Relaxed structures from a DFT study of the reaction Si-O + H2 → Si-H + H-O of one molecule with one Si-O bond in organosilicate glass (SiCOH) with one methyl group to three Si (modelled as Si30C10O55H30)

They can include metastable forms, forms that only their symmetry keeps from distorting, and reference structures, such as a clean host or a free molecule. Many lattices were held, and may come from another functional. Learned potentials proposed many of the starting structures, and made any amorphous part.

A cell of the film with the gas or its products, at a minimum along the reaction's path (10 C, 32 H, 55 O and 30 Si atoms), relaxed in r2SCAN+rVV10:
127
Lattice="11.9381 -0.1924 -0.2767 -0.1928 12.2302 -0.2485 -0.2786 -0.251 11.684" pbc="T T T"
Si 3.532 7.666 -0.156
C 9.098 9.73 -0.182
O 2.977 9.184 -0.031
O 1.254 11.135 0.038
O 5.788 3.102 0.066
O 3.334 4.135 0.112
O 0.75 4.562 0.165
O 2.381 6.604 0.22
Si 7.395 10.219 0.28
H 0.001 1.552 0.375
Si 4.226 2.807 0.376
O 10.305 5.09 0.741
H 9.744 9.794 0.696
Si 2.176 5.076 0.754
O 4.794 7.411 0.802
O 7.709 4.705 0.872
O 7.376 11.647 1.082
H 1.461 2.044 1.237
C 0.564 1.422 1.302
O 6.773 9.109 1.295
Si 0.829 11.91 1.392
H 11.687 7.712 1.618
H 9.449 2.202 1.719
Si 9.091 4.645 1.725
O 11.531 10.877 1.768
Si 5.75 8.036 1.922
O 4.117 2.478 1.983
H -0.039 1.811 2.129
H 1.389 8.438 2.307
C 9.414 2.998 2.471
O 2.03 11.881 2.517
O 6.455 1.444 2.597
C 2.192 5.018 2.594
O 6.577 6.837 2.586
Si 6.825 -0.117 2.679
C 0.364 8.347 2.685
O 5.247 11.289 2.662
O 8.944 5.749 2.921
H 10.37 3.008 3.005
H 2.019 3.998 2.954
H 3.159 5.353 2.986
H 1.415 5.666 3.01
Si 11.636 9.774 2.965
Si 5.217 2.328 3.148
O 4.823 8.721 3.063
H 8.632 2.737 3.191
H 0.388 7.656 3.537
O 10.122 9.616 3.508
O 5.837 3.76 3.586
Si 7.734 6.53 3.658
O 7.581 11.859 3.726
Si 4.815 10.17 3.761
Si 2.058 11.424 4.081
O 8.285 7.894 4.299
O 3.346 10.474 4.328
O 0.688 10.617 4.388
O 4.567 1.663 4.473
Si 9.355 8.997 4.776
O 7.083 5.666 4.863
H 10.03 0.921 4.991
O 5.924 10.213 4.955
Si 6.224 4.321 5.055
Si 7.28 11.104 5.128
H 10.163 5.239 5.216
O 2.389 0.475 5.322
O 8.54 10.183 5.51
H 10.382 1.103 5.622
Si 3.695 1.306 5.79
O 7.158 3.209 5.824
O 10.439 8.359 5.77
O 4.842 4.623 5.859
C 10.104 5.54 6.267
H 9.049 5.646 6.536
O 0.672 7.109 6.495
O 7.229 -0.066 6.566
O 3.256 2.65 6.58
Si 11.014 7.098 6.597
O 4.596 0.384 6.771
Si 3.696 4.168 6.924
H 10.518 4.725 6.873
O 2.367 5.094 6.887
H 7.393 9.019 7.327
Si 7.365 3.074 7.435
Si 6.018 0.398 7.543
Si 1.841 6.525 7.454
O 3.133 7.512 7.497
O 6.345 1.924 7.982
O 8.845 2.752 8.011
O 6.96 4.534 7.998
O 10.911 7.505 8.176
O 5.562 6.688 8.322
C 7.602 9.375 8.338
H 8.465 10.043 8.288
O 4.358 4.319 8.408
H 2.163 9.692 8.383
Si 4.312 7.69 8.597
O 4.807 9.211 8.595
O 5.772 11.645 8.569
Si 5.709 5.15 8.806
O 1.181 6.425 8.948
H 7.888 8.496 8.926
H 1.169 11.067 8.857
Si 6.082 10.117 9.057
C 2.001 10.427 9.175
H 2.894 11.052 9.239
H 8.685 0.169 9.518
H 10.432 0.463 9.506
Si 9.121 2.55 9.629
Si -0.06 7.228 9.668
C 9.485 0.779 9.953
H 3.628 1.396 9.962
O 3.723 7.202 10.009
O 10.324 3.526 10.109
O 7.762 2.978 10.415
O 6.037 5.016 10.379
O 11.065 6.049 10.366
O 0.393 8.53 10.507
O 6.13 10.127 10.68
H 9.256 10.12 10.73
Si 1.521 9.683 10.787
H 9.514 0.566 11.027
C 3.431 1.145 11.011
H 2.373 0.889 11.101
Si 10.952 4.627 11.118
H 8.844 8.446 11.137
H 4.025 0.258 11.258
Si 6.689 3.825 11.278

A cell of the film with the gas or its products, at a minimum along the reaction's path (10 C, 32 H, 55 O and 30 Si atoms), relaxed in r2SCAN+rVV10:
127
Lattice="11.9381 -0.1924 -0.2767 -0.1928 12.2302 -0.2485 -0.2786 -0.251 11.684" pbc="T T T"
H 9.092 8.831 -0.379
H 9.661 0.638 -0.23
Si 11.286 4.903 -0.164
O 3.098 9.137 -0.221
C 9.033 9.909 -0.183
O 5.772 3.202 -0.016
O 3.274 4.119 0.006
Si 4.209 2.803 0.144
O 2.486 6.606 0.106
Si 7.285 10.366 0.125
O 1.378 11.079 0.115
H 0.014 1.457 0.512
O 0.794 4.707 0.685
O 4.903 7.366 0.691
H 9.643 10.116 0.701
O 7.711 4.813 0.77
Si 2.343 5.159 0.839
O 7.097 11.823 0.861
O 10.292 5.328 1.039
O 6.663 9.285 1.167
C 0.59 1.302 1.426
H 1.496 1.912 1.363
H 9.42 2.224 1.456
Si 0.873 11.79 1.48
O 4.027 2.256 1.68
Si 8.995 4.657 1.766
H 0.14 7.777 1.805
Si 5.762 8.123 1.807
O 11.592 10.685 1.812
H 0.002 1.683 2.266
C 9.319 2.925 2.289
H 1.708 8.416 2.347
O 6.715 7.061 2.522
Si 6.698 -0.062 2.57
C 2.736 5.265 2.625
O 2.041 11.762 2.634
O 6.346 1.506 2.685
C 0.672 8.224 2.651
O 5.137 11.346 2.652
H 3.737 5.665 2.796
H 8.506 2.57 2.929
H 10.246 2.893 2.873
O 4.734 8.744 2.897
Si 4.976 2.32 2.978
H 2.671 4.287 3.109
O 8.718 5.521 3.115
H 2.019 5.926 3.117
Si -0.176 9.735 3.248
O 5.391 3.86 3.315
H 0.692 7.498 3.47
O 10.272 9.156 3.471
O 7.599 11.769 3.458
Si 7.6 6.5 3.731
Si 4.8 10.142 3.695
O 4.181 1.72 4.246
Si 2.062 11.29 4.192
O 3.39 10.384 4.421
O 8.322 7.689 4.535
O 0.709 10.434 4.457
Si 5.651 4.432 4.81
O 6.633 5.706 4.76
Si 9.43 8.828 4.802
O 6.027 10.09 4.769
Si 7.363 11.022 4.878
H 10.134 5.28 5.308
O 8.659 10.166 5.261
O 2.363 0.322 5.46
O 6.292 3.198 5.639
O 4.267 4.826 5.565
Si 3.633 1.305 5.706
O 10.428 8.375 5.975
O 7.331 -0.13 6.295
H 8.611 2.833 6.261
C 10.019 5.561 6.36
O 4.765 0.513 6.543
O 3.158 2.608 6.54
H 8.954 5.704 6.568
O 0.618 7.054 6.66
Si 10.968 7.073 6.768
Si 7.323 3.051 6.906
Si 3.54 4.148 6.859
H 10.356 4.724 6.981
O 2.172 4.944 7.186
H 7.51 8.935 7.184
Si 6.181 0.382 7.312
O 3.159 7.354 7.449
Si 1.802 6.47 7.597
O 6.721 1.826 7.808
O 7.176 4.434 7.755
H 10.126 2.265 7.944
O 4.549 4.222 8.138
O 5.681 6.597 8.081
H 8.52 10.043 8.124
C 7.685 9.34 8.186
O 5.832 11.578 8.287
O 10.871 7.417 8.364
Si 4.427 7.575 8.44
O 4.878 9.115 8.377
H 2.007 9.525 8.381
O 9.455 2.731 8.454
Si 5.9 5.054 8.543
H 7.997 8.5 8.816
Si 6.124 10.068 8.832
H 0.957 10.88 8.795
O 1.237 6.517 9.124
C 1.829 10.305 9.128
H 2.697 10.97 9.115
H 3.557 1.647 9.592
H 8.666 0.117 9.863
O 3.943 7.106 9.898
Si -0.072 7.178 9.851
H 10.43 0.216 10.034
Si 9.306 2.427 10.056
O 6.19 4.958 10.128
C 9.481 0.628 10.392
O 7.823 2.907 10.465
O 11.12 5.896 10.495
O 6.114 10.145 10.454
C 3.472 1.259 10.614
H 4.148 0.402 10.709
O 0.323 8.488 10.716
H 9.208 10.175 10.653
H 2.447 0.906 10.765
O 10.419 3.32 10.823
Si 1.51 9.62 10.805
Si 6.731 3.851 11.187
Si 3.386 7.372 11.378

A cell of the film after the reaction (10 C, 32 H, 55 O and 30 Si atoms), relaxed in r2SCAN+rVV10:
127
Lattice="11.9381 -0.1924 -0.2767 -0.1928 12.2302 -0.2485 -0.2786 -0.251 11.684" pbc="T T T"
C 9.053 10.091 -0.237
Si 11.402 4.827 0.004
O 5.895 3.135 0.062
O 3.459 4.205 0.132
O 1.294 10.984 0.095
Si 4.304 2.822 0.195
Si 7.299 10.399 0.184
O 2.514 6.627 0.251
H 11.484 0.966 0.412
H 9.682 10.228 0.647
O 4.958 7.457 0.664
O 0.931 4.626 0.8
O 7.866 4.773 0.752
H 1.183 1.767 0.942
O 7.106 11.836 0.949
Si 2.45 5.166 0.969
O 10.438 5.265 1.231
O 6.784 9.279 1.249
C 0.393 1.149 1.38
Si 0.79 11.681 1.465
H 9.425 2.178 1.561
O 4.07 2.208 1.698
Si 9.074 4.611 1.844
Si 5.81 8.138 1.829
O 11.552 10.541 1.827
H 0.06 7.65 1.916
H 0.075 1.636 2.307
C 9.322 2.877 2.396
O 6.697 7.015 2.539
H 1.635 8.27 2.456
O 1.978 11.701 2.604
Si 6.711 -0.072 2.661
O 5.14 11.344 2.713
O 6.364 1.493 2.788
C 2.795 5.288 2.766
C 0.595 8.101 2.757
O 4.769 8.745 2.916
Si 4.981 2.294 3.02
H 8.479 2.552 3.01
H 10.23 2.813 3.006
H 3.754 5.764 2.979
H 2.783 4.303 3.24
O 8.713 5.507 3.15
H 2.008 5.886 3.232
O 5.392 3.838 3.34
Si -0.22 9.646 3.309
H 0.596 7.387 3.587
O 10.234 9.127 3.58
O 7.588 11.748 3.569
Si 4.788 10.13 3.736
Si 7.588 6.479 3.756
Si 2.018 11.25 4.167
O 4.163 1.726 4.289
O 3.353 10.358 4.412
O 0.687 10.38 4.475
O 8.273 7.674 4.581
Si 5.712 4.368 4.835
O 6.631 5.681 4.792
O 5.984 10.077 4.847
Si 9.388 8.793 4.904
H 10.255 5.406 5.032
Si 7.328 10.994 4.982
O 2.296 0.304 5.411
O 8.615 10.128 5.377
O 6.476 3.125 5.562
Si 3.577 1.246 5.714
O 4.358 4.691 5.663
C 10.108 5.463 6.115
O 10.359 8.305 6.089
H 9.029 5.48 6.305
O 7.273 -0.171 6.415
O 4.678 0.377 6.521
O 3.153 2.525 6.611
H 10.523 4.56 6.57
H 8.634 2.591 6.748
O 0.611 7.028 6.706
Si 10.942 6.955 6.777
Si 3.535 4.065 6.919
Si 7.236 2.93 6.98
O 2.17 4.892 7.157
H 7.436 8.955 7.264
Si 6.048 0.297 7.371
O 3.14 7.296 7.489
Si 1.788 6.402 7.622
O 7.101 4.357 7.773
O 6.47 1.789 7.858
O 5.656 6.534 8.138
O 4.493 4.164 8.24
H 8.442 10.049 8.227
C 7.613 9.337 8.274
H 1.986 9.551 8.331
H 8.911 4.422 8.409
O 10.791 7.133 8.397
O 5.69 11.519 8.359
H 9.169 0.763 8.528
Si 4.391 7.5 8.503
O 4.825 9.042 8.501
Si 5.85 4.994 8.614
O 9.675 3.917 8.722
H 0.866 10.846 8.759
H 7.932 8.483 8.881
Si 6.046 10.033 8.938
H 10.865 1.009 8.981
O 1.227 6.382 9.149
C 1.759 10.305 9.092
H 2.595 11.011 9.111
C 9.833 1.087 9.336
H 3.644 1.789 9.598
Si 9.453 2.799 9.885
Si -0.088 7.03 9.876
O 3.895 6.969 9.936
H 9.708 0.392 10.173
O 6.232 4.884 10.174
O 7.917 2.849 10.443
C 3.505 1.367 10.599
O 0.295 8.412 10.631
O 6.056 10.139 10.559
H 4.119 0.461 10.674
H 2.455 1.08 10.709
O 11.201 5.813 10.652
Si 1.454 9.568 10.748
H 9.142 10.512 10.666
O 10.495 3.225 11.058
H 8.919 8.813 11.093
Si 6.839 3.781 11.214
Si 3.386 7.367 11.406
O 2.795 8.869 11.384

A cell of the film with the gas or its products, at a minimum along the reaction's path (10 C, 32 H, 55 O and 30 Si atoms), relaxed in r2SCAN+rVV10:
127
Lattice="11.9381 -0.1924 -0.2767 -0.1928 12.2302 -0.2485 -0.2786 -0.251 11.684" pbc="T T T"
Si 3.531 7.701 -0.172
C 9.099 9.763 -0.2
O 2.981 9.221 -0.053
O 5.783 3.136 0.043
O 1.264 11.176 0.016
O 3.331 4.174 0.097
O 0.745 4.6 0.144
O 2.379 6.642 0.213
Si 7.398 10.261 0.265
H 0.001 1.588 0.36
Si 4.221 2.844 0.358
Si 2.17 5.112 0.74
O 10.298 5.126 0.719
H 9.737 9.786 0.686
O 4.797 7.45 0.782
O 7.702 4.738 0.856
O 7.384 11.689 1.069
H 1.449 2.08 1.241
C 0.555 1.453 1.292
O 6.773 9.152 1.278
Si 0.831 11.942 1.373
H 11.679 7.72 1.628
H 9.439 2.239 1.704
Si 9.086 4.683 1.707
O 11.538 10.895 1.742
Si 5.75 8.079 1.903
O 4.115 2.517 1.966
H -0.058 1.829 2.116
H 1.385 8.462 2.283
C 9.413 3.037 2.455
O 2.03 11.918 2.499
O 6.455 1.487 2.578
C 2.177 5.043 2.579
O 6.576 6.881 2.572
O 5.25 11.333 2.643
Si 6.829 -0.073 2.662
C 0.367 8.37 2.679
H 2.032 4.017 2.933
O 8.941 5.788 2.901
Si 11.64 9.801 2.947
H 10.376 3.046 2.977
H 3.131 5.405 2.98
H 1.378 5.666 2.993
O 4.819 8.765 3.04
Si 5.216 2.367 3.13
H 8.639 2.778 3.184
H 0.409 7.692 3.54
O 10.125 9.65 3.487
O 5.833 3.8 3.57
Si 7.733 6.571 3.642
Si 4.818 10.213 3.741
O 7.583 11.907 3.711
Si 2.058 11.461 4.062
O 8.288 7.932 4.286
O 3.352 10.52 4.314
H 10.517 0.588 4.381
O 0.694 10.645 4.367
O 4.565 1.7 4.454
H 11.097 0.662 4.844
O 7.082 5.705 4.846
Si 9.358 9.037 4.758
O 5.929 10.25 4.933
Si 6.221 4.362 5.037
Si 7.281 11.146 5.11
H 10.159 5.288 5.197
O 2.382 0.515 5.303
O 8.544 10.227 5.488
Si 3.69 1.345 5.77
O 7.155 3.248 5.806
O 4.84 4.664 5.842
O 10.441 8.404 5.755
C 10.101 5.585 6.248
H 9.046 5.693 6.517
O 0.671 7.15 6.479
O 7.225 -0.029 6.551
O 3.252 2.691 6.557
Si 11.013 7.141 6.581
O 4.59 0.423 6.752
Si 3.693 4.207 6.906
H 10.514 4.769 6.852
O 2.365 5.133 6.87
H 7.383 9.07 7.301
Si 7.361 3.111 7.417
Si 1.839 6.564 7.438
Si 6.012 0.436 7.525
O 3.132 7.551 7.483
O 6.339 1.963 7.962
O 8.842 2.785 7.989
O 6.958 4.571 7.98
O 10.91 7.547 8.16
O 5.561 6.726 8.306
C 7.594 9.414 8.316
H 8.46 10.079 8.273
O 4.355 4.356 8.39
H 2.165 9.729 8.361
Si 4.309 7.725 8.585
O 4.802 9.247 8.591
O 5.764 11.684 8.55
Si 5.707 5.187 8.788
H 1.163 11.099 8.835
O 1.179 6.463 8.932
H 7.875 8.527 8.894
Si 6.078 10.157 9.043
C 1.999 10.463 9.152
H 2.889 11.093 9.214
H 8.679 0.206 9.512
H 10.427 0.498 9.49
Si 9.117 2.587 9.608
Si -0.061 7.268 9.652
C 9.482 0.817 9.94
H 3.641 1.426 9.948
O 3.719 7.227 9.993
O 10.32 3.565 10.086
O 11.062 6.088 10.348
O 7.76 3.016 10.396
O 6.035 5.053 10.361
O 0.394 8.568 10.491
O 6.134 10.175 10.665
H 9.272 10.175 10.74
Si 1.525 9.72 10.767
H 9.516 0.611 11.015
C 3.42 1.184 10.995
H 2.357 0.946 11.067
Si 10.947 4.665 11.098
H 8.832 8.493 11.082
H 3.995 0.288 11.257
Si 6.685 3.86 11.26

A cell of the film with the gas or its products, at a minimum along the reaction's path (10 C, 32 H, 55 O and 30 Si atoms), relaxed in r2SCAN+rVV10:
127
Lattice="11.9381 -0.1924 -0.2767 -0.1928 12.2302 -0.2485 -0.2786 -0.251 11.684" pbc="T T T"
Si 11.247 4.967 -0.261
Si 3.704 7.58 -0.222
H 9.017 8.99 -0.204
O 3.176 9.109 -0.156
O 5.739 3.234 0.042
O 3.26 4.117 0.034
C 8.953 10.066 -0.002
Si 4.186 2.795 0.087
Si 7.191 10.559 0.112
O 2.487 6.595 0.155
O 1.52 11.113 0.156
O 0.753 4.665 0.498
H 0.009 1.426 0.642
O 7.728 4.805 0.775
Si 2.269 5.125 0.823
O 4.882 7.29 0.846
H 9.469 10.248 0.946
O 6.947 11.98 0.901
O 10.314 5.34 1.011
O 6.398 9.441 0.974
H 1.543 1.897 1.381
H 9.657 2.292 1.394
C 0.649 1.281 1.513
Si 0.965 11.771 1.528
O 3.989 2.125 1.575
Si 9.029 4.662 1.749
Si 5.796 8.207 1.792
O 11.686 10.629 1.804
H 0.234 7.664 1.943
C 9.382 2.925 2.242
H 0.121 1.656 2.395
O 7.01 7.343 2.381
H 1.788 8.42 2.356
Si 6.621 0.011 2.648
H 8.505 2.475 2.716
C 2.425 5.145 2.654
C 0.782 8.196 2.728
O 2.108 11.727 2.707
O 5.098 11.387 2.775
O 6.253 1.577 2.87
Si 4.823 2.369 2.923
H 10.206 2.905 2.963
H 3.264 5.746 3.011
O 4.857 8.749 3.001
O 5.176 3.951 3.141
H 2.522 4.135 3.06
O 8.729 5.513 3.103
H 1.503 5.568 3.061
Si -0.114 9.701 3.263
O 10.316 9.116 3.439
O 7.596 11.804 3.446
Si 7.654 6.585 3.642
H 0.892 7.535 3.594
Si 4.835 10.148 3.802
O 3.948 1.87 4.176
Si 2.096 11.252 4.263
O 6.491 5.839 4.491
O 3.406 10.318 4.514
O 0.723 10.421 4.497
Si 5.607 4.503 4.615
O 8.394 7.653 4.592
H 6.912 2.679 4.682
Si 9.489 8.824 4.791
O 6.073 10.155 4.864
Si 7.43 11.063 4.884
O 8.719 10.178 5.21
O 6.398 3.235 5.287
H 10.239 5.322 5.333
O 2.407 0.287 5.528
O 4.346 4.789 5.583
Si 3.616 1.359 5.67
O 10.511 8.413 5.957
H 8.555 2.809 6.096
O 7.472 -0.045 6.274
O 4.91 0.642 6.315
C 10.144 5.596 6.389
O 3.167 2.613 6.586
H 9.08 5.716 6.617
O 0.724 7.117 6.684
Si 11.068 7.132 6.772
Si 3.592 4.147 6.88
H 10.524 4.762 6.991
Si 6.245 0.464 7.207
O 2.246 4.981 7.202
H 7.58 8.948 7.209
Si 7.901 2.983 7.388
O 3.245 7.367 7.549
O 7.216 4.449 7.626
Si 1.877 6.5 7.642
O 6.764 1.87 7.804
H 8.551 10.178 8.035
O 4.605 4.21 8.149
O 5.757 6.578 8.138
O 5.754 11.592 8.091
C 7.744 9.452 8.166
O 9.15 2.824 8.414
O 10.96 7.523 8.355
H 2.15 9.541 8.43
Si 5.984 5.011 8.508
Si 4.518 7.556 8.54
O 4.969 9.093 8.484
Si 6.161 10.168 8.771
H 1.148 10.933 8.84
H 8.093 8.687 8.869
O 1.275 6.536 9.157
C 1.996 10.326 9.177
H 2.887 10.958 9.171
H 3.56 1.812 9.47
H 8.993 0.079 9.657
H 10.715 0.468 9.807
Si -0.018 7.261 9.859
Si 9.254 2.453 9.985
O 4.046 7.065 10.002
O 6.33 4.837 10.075
C 9.72 0.692 10.203
O 6.192 10.461 10.362
H 4.202 0.506 10.486
C 3.494 1.342 10.458
O 11.105 6.033 10.503
H 2.483 0.943 10.583
O 10.318 3.479 10.632
O 7.798 2.683 10.664
O 0.41 8.556 10.726
Si 1.631 9.646 10.846
H 9.23 10.334 10.897
Si 6.753 3.777 11.226
H 9.681 0.387 11.253

A cell of the film after the reaction (10 C, 32 H, 55 O and 30 Si atoms), relaxed in r2SCAN+rVV10:
127
Lattice="11.9381 -0.1924 -0.2767 -0.1928 12.2302 -0.2485 -0.2786 -0.251 11.684" pbc="T T T"
Si 11.252 4.962 -0.254
Si 3.705 7.587 -0.224
H 9.017 8.987 -0.231
O 3.178 9.117 -0.151
O 5.739 3.225 0.04
O 3.266 4.126 0.037
C 8.959 10.063 -0.021
Si 4.182 2.798 0.089
Si 7.197 10.554 0.103
O 2.488 6.602 0.153
O 1.51 11.112 0.158
O 0.757 4.671 0.517
H 0.04 1.428 0.609
O 7.721 4.805 0.783
Si 2.276 5.134 0.828
O 4.887 7.294 0.837
H 9.478 10.236 0.926
O 6.953 11.978 0.887
O 10.31 5.335 1.01
O 6.415 9.437 0.978
H 1.525 1.906 1.44
H 9.635 2.282 1.409
C 0.633 1.278 1.513
Si 0.955 11.77 1.531
O 3.981 2.129 1.577
Si 9.025 4.662 1.752
Si 5.801 8.204 1.789
O 11.681 10.624 1.812
H 0.264 7.665 1.939
C 9.371 2.926 2.253
H 0.051 1.633 2.369
O 7.006 7.331 2.382
H 1.81 8.428 2.369
Si 6.623 0.011 2.633
H 8.495 2.487 2.738
C 2.449 5.162 2.658
C 0.801 8.198 2.73
O 2.1 11.732 2.708
O 5.1 11.384 2.759
O 6.253 1.576 2.856
Si 4.823 2.367 2.921
H 10.201 2.906 2.968
H 3.3 5.753 3.003
O 4.861 8.748 2.995
O 5.182 3.947 3.144
H 2.536 4.152 3.068
O 8.735 5.515 3.107
H 1.538 5.599 3.073
Si -0.108 9.694 3.267
O 10.327 9.094 3.443
O 7.597 11.809 3.434
Si 7.654 6.583 3.646
H 0.907 7.536 3.596
Si 4.838 10.149 3.791
O 3.956 1.866 4.178
Si 2.097 11.252 4.263
O 6.497 5.832 4.498
O 3.41 10.321 4.504
O 0.727 10.417 4.5
Si 5.612 4.497 4.619
O 8.389 7.657 4.592
H 6.908 2.665 4.681
Si 9.489 8.823 4.791
O 6.077 10.16 4.853
Si 7.434 11.069 4.872
O 8.726 10.186 5.192
O 6.404 3.227 5.288
H 10.224 5.33 5.34
O 2.41 0.285 5.53
O 4.351 4.783 5.586
Si 3.619 1.357 5.673
O 10.5 8.417 5.968
H 8.561 2.822 6.101
O 7.474 -0.041 6.263
O 4.911 0.644 6.325
C 10.133 5.601 6.397
O 3.164 2.612 6.585
H 9.071 5.722 6.629
O 0.716 7.118 6.684
Si 11.06 7.135 6.779
Si 3.59 4.145 6.879
H 10.515 4.764 6.995
Si 6.253 0.465 7.205
O 2.242 4.981 7.193
H 7.582 8.961 7.187
Si 7.906 2.987 7.393
O 3.24 7.367 7.541
O 7.212 4.448 7.634
Si 1.872 6.499 7.637
O 6.775 1.868 7.806
H 8.559 10.164 8.046
O 5.75 6.576 8.137
O 5.768 11.59 8.089
O 4.599 4.209 8.153
C 7.744 9.443 8.156
O 9.157 2.831 8.418
O 10.96 7.523 8.363
H 2.138 9.54 8.432
Si 5.977 5.01 8.512
Si 4.513 7.558 8.532
O 4.968 9.094 8.467
H 8.082 8.659 8.844
Si 6.164 10.162 8.763
H 1.145 10.938 8.847
O 1.275 6.531 9.154
C 1.991 10.326 9.18
H 2.886 10.953 9.171
H 3.553 1.814 9.472
H 8.97 0.082 9.673
H 10.697 0.454 9.803
Si -0.015 7.255 9.862
Si 9.258 2.455 9.989
O 4.038 7.077 9.996
O 6.32 4.841 10.082
C 9.709 0.69 10.208
O 6.191 10.445 10.356
H 4.183 0.505 10.492
C 3.482 1.347 10.46
O 11.11 6.026 10.506
H 2.468 0.956 10.585
O 10.334 3.468 10.639
O 7.803 2.696 10.665
O 0.415 8.549 10.731
Si 1.629 9.646 10.85
H 9.235 10.333 10.879
Si 6.75 3.779 11.23
H 9.678 0.392 11.259

A cell of the film after the gas was taken out (10 C, 30 H, 55 O and 30 Si atoms), relaxed in r2SCAN+rVV10:
125
Lattice="11.9381 -0.1924 -0.2767 -0.1928 12.2302 -0.2485 -0.2786 -0.251 11.684" pbc="T T T"
Si 3.532 7.701 -0.172
C 9.099 9.764 -0.199
O 2.982 9.222 -0.054
O 5.782 3.136 0.044
O 1.264 11.176 0.013
O 3.332 4.176 0.097
O 0.746 4.601 0.146
O 2.379 6.644 0.213
Si 7.398 10.26 0.265
H 0.004 1.587 0.353
Si 4.221 2.846 0.358
Si 2.171 5.114 0.74
O 10.299 5.125 0.722
H 9.737 9.787 0.687
O 4.797 7.449 0.783
O 7.703 4.737 0.858
O 7.383 11.688 1.069
H 1.451 2.08 1.236
C 0.558 1.454 1.286
O 6.773 9.15 1.278
Si 0.832 11.942 1.369
H 11.681 7.722 1.627
H 9.438 2.237 1.704
Si 9.086 4.681 1.708
O 11.538 10.897 1.74
Si 5.75 8.077 1.903
O 4.114 2.518 1.966
H -0.057 1.831 2.108
H 1.386 8.464 2.282
C 9.413 3.035 2.455
O 2.031 11.918 2.496
O 6.455 1.486 2.577
C 2.178 5.046 2.579
O 6.576 6.88 2.573
O 5.249 11.332 2.643
Si 6.828 -0.074 2.663
C 0.368 8.372 2.679
H 2.034 4.021 2.934
O 8.941 5.786 2.902
Si 11.64 9.803 2.945
H 10.376 3.043 2.978
H 3.132 5.408 2.98
H 1.38 5.669 2.994
O 4.819 8.764 3.04
Si 5.216 2.367 3.129
H 8.638 2.775 3.183
H 0.411 7.695 3.54
O 10.125 9.65 3.488
O 5.833 3.8 3.57
Si 7.733 6.57 3.642
Si 4.816 10.212 3.741
O 7.58 11.906 3.712
Si 2.059 11.463 4.06
O 8.289 7.931 4.286
O 3.349 10.518 4.312
O 0.689 10.654 4.365
O 4.567 1.7 4.454
O 7.082 5.704 4.846
Si 9.358 9.036 4.758
O 5.927 10.249 4.933
Si 6.221 4.361 5.038
Si 7.279 11.144 5.11
H 10.159 5.287 5.199
O 2.385 0.516 5.301
O 8.543 10.225 5.488
Si 3.692 1.345 5.77
O 7.153 3.247 5.808
O 4.84 4.665 5.843
O 10.441 8.404 5.755
C 10.101 5.585 6.25
H 9.045 5.693 6.52
O 0.67 7.149 6.48
O 7.225 -0.032 6.552
O 3.255 2.689 6.559
Si 11.013 7.141 6.582
O 4.592 0.421 6.751
Si 3.693 4.207 6.907
H 10.514 4.768 6.854
O 2.365 5.133 6.87
H 7.383 9.07 7.302
Si 7.36 3.111 7.419
Si 1.839 6.563 7.438
Si 6.013 0.435 7.526
O 3.131 7.551 7.483
O 6.34 1.961 7.964
O 8.84 2.788 7.993
O 6.955 4.571 7.981
O 10.91 7.546 8.161
O 5.561 6.726 8.306
C 7.594 9.414 8.318
H 8.46 10.079 8.275
O 4.354 4.356 8.391
H 2.165 9.727 8.359
Si 4.309 7.725 8.585
O 4.802 9.247 8.591
O 5.763 11.683 8.551
Si 5.706 5.187 8.79
H 1.162 11.097 8.833
O 1.179 6.462 8.933
H 7.875 8.528 8.896
Si 6.078 10.156 9.043
C 1.999 10.462 9.15
H 2.888 11.092 9.212
H 8.68 0.206 9.512
H 10.427 0.499 9.488
Si 9.117 2.588 9.611
Si -0.061 7.267 9.653
C 9.482 0.818 9.94
H 3.639 1.429 9.947
O 3.719 7.227 9.993
O 10.32 3.565 10.088
O 11.062 6.089 10.349
O 7.759 3.015 10.398
O 6.034 5.053 10.363
O 0.394 8.567 10.492
O 6.134 10.173 10.665
H 9.272 10.176 10.741
Si 1.526 9.72 10.765
H 9.517 0.611 11.014
C 3.419 1.186 10.994
H 2.356 0.949 11.066
Si 10.948 4.665 11.099
H 8.833 8.494 11.083
H 3.993 0.29 11.255
Si 6.685 3.861 11.262
